Relaxed crystal structures

MnO (I-43d), relaxed in r2SCAN+U:
{"group": "I-43d", "cell": {"a": 6.719}, "sites": [["Mn", "12a", 0.375, 0, 0.25], ["O", "12b", 0.875, 0, 0.25]]}

MnO (P-6m2), relaxed in r2SCAN+U:
{"group": "P-6m2", "cell": {"a": 3.099, "c": 21.191}, "sites": [["Mn", "2i", "2/3", "1/3", 0.0632], ["Mn", "2g", 0, 0, 0.1844], ["Mn", "2g", 0, 0, 0.3106], ["Mn", "2g", 0, 0, 0.4369], ["O", "1a", 0, 0, 0], ["O", "2h", "1/3", "2/3", 0.1238], ["O", "2i", "2/3", "1/3", 0.2476], ["O", "2h", "1/3", "2/3", 0.3738], ["O", "1f", "2/3", "1/3", 0.5]]}

MnO (P-6m2), relaxed in r2SCAN+U:
{"group": "P-6m2", "cell": {"a": 3.106, "c": 15.822}, "sites": [["Mn", "2i", "2/3", "1/3", 0.0845], ["Mn", "2g", 0, 0, 0.2466], ["Mn", "2g", 0, 0, 0.4155], ["O", "1a", 0, 0, 0], ["O", "2h", "1/3", "2/3", 0.1655], ["O", "2i", "2/3", "1/3", 0.3311], ["O", "1d", "1/3", "2/3", 0.5]]}

CaMn4O5 (I-4), relaxed in r2SCAN+U:
{"group": "I-4", "cell": {"a": 7.61, "c": 4.819}, "sites": [["Ca", "2a", 0, 0, 0], ["Mn", "8g", 0.1953, 0.405, -0.0046], ["O", "2c", 0, 0.5, 0.25], ["O", "8g", 0.211, 0.8893, 0.2701]]}

CaMn4O5 (I4/m), relaxed in r2SCAN+U:
{"group": "I4/m", "cell": {"a": 7.101, "c": 4.555}, "sites": [["Ca", "2a", 0, 0, 0], ["Mn", "8h", 0.1982, 0.4005, 0], ["O", "2b", 0, 0, 0.5], ["O", "8h", 0.3094, 0.1079, 0]]}

CaMn4O5 (R-3m), relaxed in r2SCAN+U:
{"group": "R-3m", "cell": {"a": 3.213, "c": 38.486}, "sites": [["Ca", "3a", 0, 0, 0], ["Mn", "6c", 0, 0, 0.1991], ["Mn", "6c", 0, 0, 0.4028], ["O", "6c", 0, 0, 0.1019], ["O", "6c", 0, 0, 0.2968], ["O", "3b", 0, 0, 0.5]]}
